Relaxed structures from a DFT study of N on P's site next to interstitial H in InP (F-43m)

They can include metastable forms and reference structures, such as a clean host or a free molecule. Learned potentials proposed many of the starting structures, and made any amorphous part.

A periodic cell (HIn128NP127, charge +1), relaxed in HSE06:
257
Lattice="-11.8042 11.8042 11.8042 11.8042 -11.8042 11.8042 11.8042 11.8042 -11.8042" pbc="T T T"
P 7.378 7.379 -7.376
P 10.327 10.332 -7.38
P 7.381 13.28 -7.378
In 5.903 5.901 -5.903
In 14.747 8.848 -5.904
In 8.852 8.857 -5.902
In 5.906 11.806 -5.901
P 13.279 4.43 -4.43
P 4.429 7.375 -4.425
P 10.328 7.38 -4.43
P 7.388 10.34 -4.423
P 13.276 10.328 -4.43
P 4.429 13.28 -4.425
In 11.798 2.96 -2.958
In 17.704 2.954 -2.953
In 8.852 5.906 -2.958
In 14.76 5.903 -2.956
In 5.904 8.861 -2.957
In 11.8 8.854 -2.952
In 2.952 11.808 -2.951
In 8.869 11.825 -2.954
In 5.902 14.756 -2.947
In 2.956 17.704 -2.943
P 7.371 1.478 -1.48
P 13.264 1.5 -1.46
P 4.421 4.425 -1.48
P 10.326 4.433 -1.48
P 16.233 4.43 -1.476
P 7.378 7.383 -1.48
P 13.287 7.383 -1.484
P 4.429 10.333 -1.476
P 10.332 10.339 -1.477
P 1.476 13.276 -1.466
P 7.38 13.281 -1.472
P 4.423 16.22 -1.464
P 1.476 19.179 -1.472
In 11.798 0.006 0.005
In 8.859 2.945 -0.014
In 20.654 2.946 -0.003
In 2.94 2.957 -0.008
In 14.761 2.96 0.005
In -0.003 5.903 0.004
In 5.905 5.899 -0.018
In 11.821 5.899 -0.018
In 2.945 8.859 -0.013
In 8.847 8.864 -0.008
In 0.004 11.8 0.012
In 5.901 11.808 0.003
In 2.953 14.74 0.02
In -0.004 17.707 0.003
In 5.9 17.702 0.001
P 4.407 1.449 1.449
P 10.355 7.397 1.449
P 7.371 -1.48 1.477
P 13.264 -1.46 1.499
P -1.477 1.476 1.475
P 10.324 1.48 1.479
P 16.232 1.473 1.472
P 1.477 4.432 1.485
P 7.381 4.423 1.464
P 13.283 4.433 1.477
P -1.448 7.383 1.506
P 4.427 7.377 1.457
P 1.484 10.32 1.49
P 7.372 10.327 1.485
P -1.476 13.28 1.477
P 4.421 13.252 1.506
P 1.472 16.229 1.477
P 7.378 16.227 1.475
P 4.424 19.179 1.475
P 1.466 22.132 1.472
In 8.859 -0.014 2.944
In 20.654 -0.003 2.946
In 5.916 2.888 2.888
In 11.818 2.945 2.944
In 17.709 2.95 2.949
In 2.943 5.937 2.936
In 8.916 5.888 2.888
In 5.867 8.861 2.936
In -0.021 20.655 2.935
In 11.798 -2.958 2.96
In 17.704 -2.953 2.953
In 2.94 -0.008 2.956
In 14.761 0.006 2.96
In -0.006 2.954 2.953
In -2.95 5.905 2.952
In 14.761 5.906 2.952
In 0.042 8.847 2.998
In 11.812 8.864 2.956
In -2.946 11.801 2.954
In 2.957 11.762 2.998
In 8.85 11.81 2.953
In 0.003 14.75 2.954
In 5.899 14.754 2.952
In 2.946 17.706 2.951
P 13.28 -4.43 4.43
P 4.421 -1.48 4.425
P 10.326 -1.479 4.433
P 16.233 -1.476 4.43
P 1.477 1.486 4.431
P 7.381 1.464 4.423
P 13.283 1.478 4.433
P -1.474 4.431 4.43
P 4.401 4.375 4.374
P 10.339 4.423 4.423
P 16.232 4.425 4.425
P 7.429 7.403 4.374
P 13.284 7.383 4.425
P -1.469 10.323 4.433
P 10.318 10.327 4.431
P 1.481 13.273 4.433
P 7.373 13.278 4.431
P -1.476 16.23 4.423
P 4.425 16.232 4.426
P 1.464 19.185 4.415
P 1.546 7.385 4.509
P 4.419 10.258 4.509
In 6.29 5.514 5.513
In 5.903 -5.902 5.9
In 8.852 -2.958 5.906
In 14.76 -2.956 5.903
In -0.003 0.004 5.903
In 5.905 -0.018 5.899
In 11.821 -0.017 5.899
In 2.943 2.937 5.936
In 8.916 2.888 5.888
In -2.95 2.952 5.905
In 14.761 2.952 5.905
In -5.902 5.901 5.9
In 0.001 5.902 5.902
In 11.821 5.899 5.899
In -2.954 8.851 5.904
In 8.867 8.861 5.936
In 0.004 11.8 5.902
In 5.902 11.804 5.902
In -2.95 14.754 5.898
In 2.953 14.758 5.904
In 8.852 14.754 5.905
In -0.002 17.708 5.898
In 3 8.804 6.107
H 4.758 7.046 7.046
P 7.378 -7.376 7.379
P 4.429 -4.424 7.375
P 10.328 -4.43 7.38
P 7.378 -1.48 7.382
P 13.287 -1.483 7.383
P 10.355 1.449 7.397
P -1.448 1.506 7.382
P 4.427 1.457 7.376
P -4.428 4.426 7.378
P 7.429 4.375 7.402
P 13.284 4.426 7.382
P 1.546 4.509 7.385
P -1.474 7.38 7.38
P 10.346 7.377 7.376
P 16.228 7.375 7.375
P -4.431 10.329 7.374
P 1.465 10.339 7.421
P 7.295 10.258 7.385
P -1.473 13.277 7.376
P 4.424 13.278 7.38
P 10.298 13.252 7.382
P -4.425 16.229 7.376
N 4.168 7.636 7.636
In 14.747 -5.904 8.848
In 0.042 2.998 8.847
In 3 6.108 8.803
In -5.903 8.848 8.848
In 5.696 8.804 8.803
In -2.96 11.81 8.846
In 8.806 11.762 8.847
In -5.906 14.756 8.846
In 8.852 -5.902 8.857
In 5.904 -2.956 8.861
In 11.8 -2.952 8.854
In 2.945 -0.012 8.859
In 8.847 -0.008 8.864
In 5.867 2.937 8.861
In 11.812 2.957 8.864
In -2.954 5.904 8.851
In 8.867 5.937 8.861
In -0.037 8.874 8.874
In 11.816 8.859 8.859
In -8.854 11.808 8.852
In 2.929 11.841 8.874
P 10.327 -7.38 10.332
P 7.388 -4.423 10.34
P 13.275 -4.429 10.328
P 4.429 -1.476 10.332
P 10.332 -1.476 10.338
P 1.484 1.49 10.319
P 7.372 1.486 10.327
P -1.469 4.433 10.323
P 10.318 4.432 10.327
P 4.419 4.509 10.258
P -4.431 7.375 10.328
P 1.465 7.422 10.339
P 7.295 7.385 10.258
P -7.383 10.321 10.32
P -1.5 10.345 10.344
P 4.382 10.339 10.339
P 10.314 10.32 10.319
P 7.37 13.273 10.323
In 5.906 -5.9 11.805
In 2.952 -2.95 11.808
In 8.869 -2.953 11.824
In 0.004 0.013 11.8
In 5.901 0.004 11.807
In -2.946 2.954 11.801
In 2.957 2.998 11.761
In 8.85 2.954 11.81
In 0.004 5.902 11.799
In 5.902 5.902 11.803
In -2.96 8.847 11.809
In 8.806 8.847 11.761
In -8.854 8.852 11.807
In 2.93 8.874 11.841
In -5.9 11.787 11.787
In 5.901 11.8 11.8
In 11.791 11.8 11.8
P 7.381 -7.378 13.279
P 4.429 -4.424 13.28
P 1.476 -1.466 13.276
P 7.38 -1.472 13.281
P -1.476 1.477 13.279
P 4.421 1.506 13.251
P 1.481 4.433 13.273
P 7.373 4.431 13.278
P -1.473 7.376 13.277
P 4.424 7.38 13.278
P 10.298 7.383 13.251
P 7.37 10.323 13.273
In 2.953 0.02 14.739
In 5.902 -2.947 14.756
In 0.003 2.954 14.75
In 5.899 2.952 14.754
In -2.95 5.899 14.754
In 2.953 5.904 14.758
In 8.852 5.905 14.754
In -5.906 8.847 14.756
P 7.376 -4.425 16.23
P 4.423 -1.464 16.219
P 1.472 1.477 16.228
P 7.378 1.475 16.227
P -1.476 4.423 16.23
P 4.425 4.426 16.232
P -4.425 7.376 16.229
In 2.956 -2.943 17.704
In -0.004 0.003 17.707
In 5.9 0.002 17.702
In 2.947 2.952 17.706
In -0.002 5.898 17.708
P 1.476 -1.471 19.179
P 4.424 1.476 19.178
P 1.464 4.415 19.185
In -0.021 2.935 20.655
P 1.466 1.472 22.132

A periodic cell (HIn128NP127, net moment 1 μB), relaxed in HSE06:
257
Lattice="-11.8042 11.8042 11.8042 11.8042 -11.8042 11.8042 11.8042 11.8042 -11.8042" pbc="T T T"
P 7.378 7.378 -7.378
P 10.328 10.332 -7.379
P 7.382 13.28 -7.378
In 5.902 5.901 -5.903
In 11.802 5.905 -5.906
In 8.852 8.857 -5.902
In 14.748 8.853 -5.906
In 5.906 11.806 -5.9
P 7.376 4.427 -4.426
P 13.28 4.43 -4.431
P 4.43 7.374 -4.422
P 10.328 7.381 -4.428
P 7.387 10.34 -4.422
P 4.428 13.28 -4.424
In 5.896 2.953 -2.953
In 11.797 2.962 -2.957
In 8.85 5.908 -2.953
In 14.762 5.904 -2.958
In 5.905 8.86 -2.951
In 11.803 8.858 -2.952
In 8.87 11.824 -2.953
In 2.952 11.805 -2.947
In 5.902 14.756 -2.947
In 2.951 17.703 -2.945
P 13.262 1.502 -1.459
P 4.421 4.426 -1.475
P 10.328 4.434 -1.48
P 16.235 4.43 -1.477
P 1.474 7.376 -1.472
P 7.377 7.383 -1.475
P 13.291 7.384 -1.487
P 4.428 10.33 -1.472
P 10.331 10.338 -1.476
P 1.475 13.277 -1.467
P 7.378 13.28 -1.473
P 4.422 16.221 -1.465
In 11.796 0.007 0.007
In 17.705 0.004 0.004
In 8.857 2.947 -0.013
In 20.655 2.946 -0.004
In 2.943 2.952 0
In 14.761 2.962 0.006
In 0.001 5.9 0.007
In 5.903 5.9 -0.003
In 11.821 5.905 -0.018
In 2.954 8.85 0.002
In 8.852 8.861 0
In 0.006 11.798 0.013
In 5.903 11.803 0.007
In 2.952 14.738 0.019
In 5.899 17.702 0.002
In 2.946 20.656 0
P 4.417 1.449 1.449
P 10.355 7.387 1.449
P 13.262 -1.458 1.502
P -1.477 1.476 1.475
P 10.324 1.479 1.479
P 16.232 1.48 1.479
P 1.479 4.434 1.486
P 7.385 4.419 1.46
P 13.284 4.434 1.476
P -1.448 7.383 1.504
P 4.429 7.375 1.476
P 1.485 10.319 1.49
P 7.37 10.324 1.487
P -1.476 13.28 1.476
P 4.421 13.252 1.504
P 1.472 16.23 1.476
P 7.377 16.226 1.476
P 4.423 19.18 1.475
P 1.466 22.133 1.472
In 8.857 -0.013 2.946
In 20.655 -0.004 2.945
In 5.918 2.906 2.906
In 11.816 2.947 2.946
In 8.897 5.886 2.906
In -0.02 20.655 2.934
In 5.896 -2.953 2.953
In 11.797 -2.957 2.962
In 2.943 0.001 2.952
In 14.761 0.006 2.962
In 0.001 2.953 2.952
In 17.709 2.954 2.954
In -2.946 5.904 2.953
In 2.965 5.906 2.966
In 14.756 5.908 2.953
In 0.049 8.84 3
In 5.898 8.839 2.966
In 11.803 8.861 2.952
In -2.946 11.8 2.952
In 2.963 11.755 3
In 8.851 11.803 2.952
In 0.004 14.75 2.952
In 5.9 14.749 2.953
In 2.947 17.706 2.951
P 7.376 -4.426 4.427
P 13.28 -4.431 4.43
P 4.421 -1.475 4.426
P 10.328 -1.48 4.433
P 16.235 -1.477 4.43
P 1.479 1.487 4.434
P 7.385 1.461 4.418
P 13.284 1.476 4.433
P -1.47 4.432 4.431
P 4.442 4.372 4.371
P 10.343 4.419 4.418
P 16.229 4.428 4.427
P -4.427 7.378 4.426
P 7.431 7.361 4.372
P 13.278 7.382 4.426
P -1.468 10.323 4.43
P 10.317 10.324 4.434
P 1.481 13.272 4.43
P 7.372 13.274 4.431
P -1.476 16.231 4.421
P 4.425 16.231 4.426
P 1.464 19.186 4.416
P 1.549 7.386 4.507
P 4.417 10.254 4.507
In 6.025 5.779 5.779
In 5.902 -5.903 5.901
In 11.802 -5.906 5.904
In 8.85 -2.953 5.908
In 14.762 -2.958 5.903
In 0.001 0.007 5.9
In 5.903 -0.002 5.9
In 11.821 -0.018 5.904
In 8.897 2.906 5.886
In -2.946 2.953 5.904
In 2.965 2.967 5.905
In 14.756 2.953 5.908
In -5.902 5.901 5.901
In 0.011 5.905 5.904
In 11.806 5.9 5.9
In 8.837 8.839 5.905
In -2.95 8.851 5.903
In -0.005 11.808 5.902
In 5.899 11.793 5.904
In 11.797 11.803 5.9
In 8.85 14.749 5.904
In -2.955 14.759 5.898
In 2.953 14.754 5.903
In 2.99 8.814 6.118
H 4.679 7.125 7.125
P 7.378 -7.377 7.378
P 4.43 -4.422 7.373
P 10.328 -4.428 7.38
P 1.474 -1.472 7.376
P 7.377 -1.475 7.382
P 13.291 -1.487 7.383
P 10.355 1.449 7.386
P -1.448 1.505 7.383
P 4.429 1.477 7.374
P -4.427 4.426 7.378
P 7.432 4.372 7.361
P 13.278 4.427 7.382
P 1.55 4.507 7.386
P -1.473 7.381 7.38
P 10.327 7.375 7.374
P 16.226 7.374 7.373
P -4.431 10.327 7.373
P 7.296 10.254 7.386
P 13.276 10.33 7.375
P 1.447 10.356 7.42
P -1.48 13.284 7.376
P 4.423 13.276 7.381
P 10.299 13.252 7.383
N 4.084 7.72 7.719
In 2.954 0.002 8.849
In 0.049 3.001 8.84
In 5.898 2.967 8.839
In 8.837 5.906 8.839
In 2.99 6.118 8.813
In -5.904 8.846 8.846
In 5.686 8.814 8.813
In 11.801 8.85 8.849
In -2.962 11.811 8.847
In 8.803 11.755 8.84
In 8.852 -5.902 8.857
In 14.748 -5.906 8.853
In 5.905 -2.951 8.859
In 11.803 -2.952 8.857
In 8.852 0.001 8.86
In 11.803 2.952 8.86
In -2.95 5.904 8.851
In -0.035 8.877 8.877
In 2.927 11.839 8.877
In 5.9 14.754 8.851
P 10.328 -7.378 10.332
P 7.387 -4.422 10.339
P 4.428 -1.472 10.329
P 10.331 -1.475 10.337
P 1.485 1.491 10.318
P 7.37 1.487 10.324
P -1.468 4.431 10.322
P 10.317 4.434 10.324
P 4.417 4.507 10.254
P -4.431 7.373 10.327
P 7.296 7.386 10.254
P 13.276 7.376 10.329
P -7.384 10.317 10.317
P -1.503 10.346 10.345
P 10.313 10.319 10.318
P -4.434 13.28 10.324
P 7.373 13.272 10.322
P 1.447 7.42 10.356
P 4.383 10.356 10.356
In 5.906 -5.9 11.806
In 8.87 -2.953 11.824
In 2.952 -2.947 11.805
In 0.006 0.014 11.797
In 5.903 0.007 11.802
In -2.946 2.953 11.8
In 2.964 3.001 11.755
In 8.851 2.953 11.803
In -0.005 5.902 11.808
In 5.899 5.905 11.793
In 11.796 5.901 11.802
In -2.962 8.847 11.81
In 8.803 8.84 11.755
In 2.927 8.877 11.838
In -5.905 11.786 11.786
In 11.79 11.798 11.797
P 7.382 -7.377 13.28
P 4.428 -4.423 13.279
P 1.475 -1.466 13.276
P 7.378 -1.472 13.28
P -1.476 1.476 13.279
P 4.421 1.505 13.251
P 1.481 4.431 13.272
P 7.372 4.432 13.273
P -1.48 7.376 13.284
P 4.423 7.381 13.276
P 10.299 7.383 13.251
P -4.434 10.324 13.28
P 7.373 10.323 13.272
In 2.953 0.02 14.738
In 0.004 2.953 14.749
In 5.9 2.953 14.749
In 8.851 5.904 14.749
In 5.902 -2.947 14.756
In -2.955 5.898 14.758
In 2.953 5.904 14.754
In 5.9 8.851 14.754
P 4.422 -1.465 16.22
P 1.472 1.476 16.23
P 7.377 1.476 16.226
P -1.476 4.422 16.231
P 4.425 4.426 16.231
In 2.951 -2.945 17.702
In 5.899 0.002 17.702
In 2.947 2.952 17.706
P 4.423 1.476 19.18
P 1.464 4.416 19.186
In 2.946 0.001 20.656
In -0.02 2.934 20.655
P 1.466 1.472 22.132

A periodic cell (HIn128NP127, charge +1), relaxed in DD-r2SCAN (10.3% exact exchange):
257
Lattice="-11.784 11.784 11.784 11.784 -11.784 11.784 11.784 11.784 -11.784" pbc="T T T"
P 7.364 7.367 -7.363
P 10.308 10.315 -7.367
P 7.367 13.257 -7.365
In 5.893 5.891 -5.891
In 11.782 5.894 -5.895
In 8.836 8.843 -5.891
In 14.721 8.833 -5.894
In 5.895 11.786 -5.89
P 13.256 4.423 -4.421
P 4.421 7.363 -4.416
P 10.31 7.368 -4.421
P 7.375 10.323 -4.415
P 13.252 10.311 -4.421
P 4.421 13.258 -4.416
P 7.362 16.203 -4.417
In 11.778 2.955 -2.952
In 8.836 5.896 -2.952
In 5.893 8.847 -2.951
In 17.673 2.949 -2.947
In 14.733 5.893 -2.95
In 11.779 8.839 -2.946
In 2.945 11.788 -2.945
In 8.853 11.805 -2.948
In 5.891 14.731 -2.941
In 2.95 17.674 -2.937
P 7.358 1.476 -1.476
P 13.241 1.497 -1.457
P 4.413 4.418 -1.477
P 10.308 4.426 -1.476
P 16.205 4.423 -1.472
P 7.365 7.37 -1.477
P 13.263 7.371 -1.48
P 4.421 10.316 -1.473
P 10.313 10.321 -1.473
P 1.473 13.254 -1.463
P 7.366 13.259 -1.469
P 4.414 16.192 -1.46
P 1.473 19.147 -1.468
In 11.778 0.006 0.006
In 8.843 2.941 -0.012
In 20.618 2.941 -0.003
In 2.934 2.952 -0.007
In 14.735 2.955 0.006
In -0.005 5.893 0.004
In 5.894 5.89 -0.017
In 11.799 5.89 -0.016
In 2.939 8.845 -0.012
In 8.831 8.849 -0.007
In 0.003 11.78 0.013
In 5.89 11.788 0.004
In 2.947 14.714 0.021
In -0.004 17.677 0.004
In 5.889 17.672 0.002
P 4.399 1.449 1.449
P 10.334 7.385 1.449
P 7.358 -1.476 1.476
P 13.241 -1.457 1.497
P 10.306 1.478 1.478
P 16.204 1.469 1.47
P 22.092 1.473 1.473
P 1.473 4.424 1.483
P 7.367 4.417 1.464
P 13.259 4.426 1.476
P -1.446 7.37 1.505
P 4.419 7.365 1.455
P 1.481 10.302 1.488
P 7.359 10.311 1.483
P 4.413 13.229 1.505
P -1.474 13.257 1.475
P 1.469 16.201 1.476
P 7.365 16.2 1.473
P 4.416 19.146 1.474
P 1.462 22.095 1.47
In 17.673 -2.948 2.949
In 8.843 -0.012 2.941
In 20.618 -0.003 2.942
In -0.007 2.949 2.949
In 5.904 2.887 2.887
In 11.796 2.941 2.941
In 17.678 2.944 2.945
In -2.946 5.895 2.947
In 2.936 5.927 2.931
In 8.897 5.879 2.887
In 14.735 5.896 2.947
In 5.857 8.848 2.931
In -2.942 11.781 2.95
In 8.835 11.791 2.949
In 0.002 14.725 2.95
In 5.888 14.73 2.947
In -2.948 17.679 2.946
In 2.941 17.677 2.947
In -0.022 20.62 2.931
In 11.777 -2.952 2.955
In 2.934 -0.007 2.952
In 14.735 0.006 2.955
In 0.042 8.832 2.994
In 11.791 8.849 2.952
In 2.951 11.742 2.994
P 13.256 -4.421 4.423
P 4.413 -1.477 4.418
P 10.308 -1.476 4.426
P 16.205 -1.472 4.423
P 1.473 1.483 4.424
P 7.366 1.464 4.417
P 13.259 1.476 4.426
P -1.473 4.423 4.423
P 4.39 4.371 4.371
P 10.32 4.417 4.417
P 16.203 4.417 4.417
P 7.412 7.393 4.372
P 13.26 7.37 4.418
P -1.467 10.305 4.427
P 10.3 10.31 4.424
P 1.478 13.25 4.427
P 7.36 13.257 4.423
P -1.473 16.203 4.416
P 4.417 16.205 4.419
P 1.46 19.153 4.408
P 1.542 7.372 4.501
P 4.411 10.241 4.501
In 6.266 5.517 5.517
In 5.893 -5.891 5.891
In 11.781 -5.895 5.894
In 8.836 -2.952 5.896
In 14.733 -2.95 5.894
In -0.005 0.004 5.894
In 5.894 -0.017 5.89
In 11.799 -0.016 5.89
In -2.946 2.947 5.895
In 2.936 2.931 5.927
In 8.896 2.887 5.879
In 14.735 2.947 5.896
In -5.893 5.891 5.891
In -0.001 5.892 5.892
In 11.801 5.89 5.89
In -2.95 8.836 5.895
In 8.852 8.848 5.927
In 0.005 11.778 5.893
In 5.891 11.785 5.892
In -2.945 14.728 5.889
In 2.947 14.733 5.895
In 2.998 8.785 6.094
H 4.756 7.028 7.028
P 7.364 -7.363 7.367
P 4.421 -4.416 7.363
P 10.31 -4.421 7.368
P 7.365 -1.477 7.371
P 13.263 -1.48 7.371
P 10.334 1.449 7.385
P -1.446 1.505 7.37
P 4.419 1.455 7.365
P 7.412 4.372 7.393
P 13.26 4.418 7.371
P 1.542 4.501 7.372
P -1.472 7.368 7.368
P 10.328 7.365 7.365
P 16.2 7.363 7.363
P 7.282 10.241 7.372
P -4.424 10.311 7.363
P 1.465 10.318 7.408
P 10.279 13.229 7.37
P -1.47 13.253 7.364
P 4.416 13.256 7.368
P -4.418 16.201 7.364
N 4.166 7.618 7.618
In 8.836 -5.891 8.843
In 14.721 -5.894 8.833
In 5.893 -2.951 8.847
In 11.779 -2.946 8.839
In 2.939 -0.012 8.845
In 8.831 -0.007 8.85
In 5.857 2.931 8.848
In 0.042 2.994 8.832
In 11.791 2.952 8.85
In -2.95 5.895 8.836
In 8.852 5.927 8.848
In 2.998 6.093 8.786
In -5.894 8.834 8.834
In 5.69 8.786 8.786
In 11.796 8.844 8.845
In 8.79 11.742 8.832
In -8.84 11.788 8.838
In -2.956 11.79 8.832
In -5.897 14.731 8.832
In -0.036 8.859 8.859
In 2.925 11.82 8.859
P 4.411 4.501 10.242
P 7.282 7.372 10.242
P 10.308 -7.367 10.315
P 7.375 -4.415 10.324
P 13.252 -4.421 10.311
P 4.421 -1.473 10.316
P 10.313 -1.473 10.321
P 1.481 1.488 10.303
P 7.359 1.483 10.311
P -1.467 4.427 10.306
P 10.3 4.424 10.311
P -4.424 7.363 10.311
P 1.465 7.408 10.319
P -7.371 10.304 10.304
P -1.497 10.327 10.327
P 4.376 10.319 10.319
P 10.295 10.302 10.303
P 7.357 13.25 10.306
In 2.951 2.993 11.742
In 8.79 8.832 11.742
In 5.895 -5.89 11.786
In 2.946 -2.945 11.788
In 8.853 -2.948 11.805
In 0.003 0.013 11.78
In 5.89 0.004 11.788
In -2.942 2.95 11.781
In 8.835 2.949 11.791
In 0.005 5.893 11.778
In 5.891 5.892 11.785
In -8.84 8.838 11.788
In -2.956 8.832 11.79
In 2.925 8.859 11.82
In -5.89 11.768 11.768
In 5.89 11.778 11.778
In 11.77 11.78 11.78
P 4.413 1.505 13.229
P 10.279 7.37 13.229
P 7.367 -7.365 13.257
P 4.421 -4.416 13.258
P 1.473 -1.463 13.254
P 7.366 -1.469 13.26
P -1.474 1.475 13.257
P 1.478 4.427 13.251
P 7.36 4.423 13.257
P -1.47 7.364 13.254
P 4.416 7.368 13.256
P 7.357 10.306 13.251
In 5.891 -2.941 14.731
In 2.947 0.021 14.715
In 0.002 2.95 14.725
In 5.888 2.947 14.73
In -2.945 5.889 14.728
In 2.947 5.895 14.733
In -5.897 8.832 14.731
P 7.362 -4.417 16.203
P 4.414 -1.461 16.192
P 1.469 1.475 16.201
P 7.365 1.473 16.2
P -1.474 4.416 16.203
P 4.417 4.419 16.205
P -4.418 7.364 16.201
In 2.95 -2.937 17.674
In -0.004 0.004 17.677
In 5.889 0.002 17.673
In -2.948 2.946 17.679
In 2.941 2.947 17.677
P 1.473 -1.468 19.147
P 4.416 1.474 19.147
P 1.46 4.408 19.153
In -0.022 2.93 20.62
P 1.462 1.47 22.095
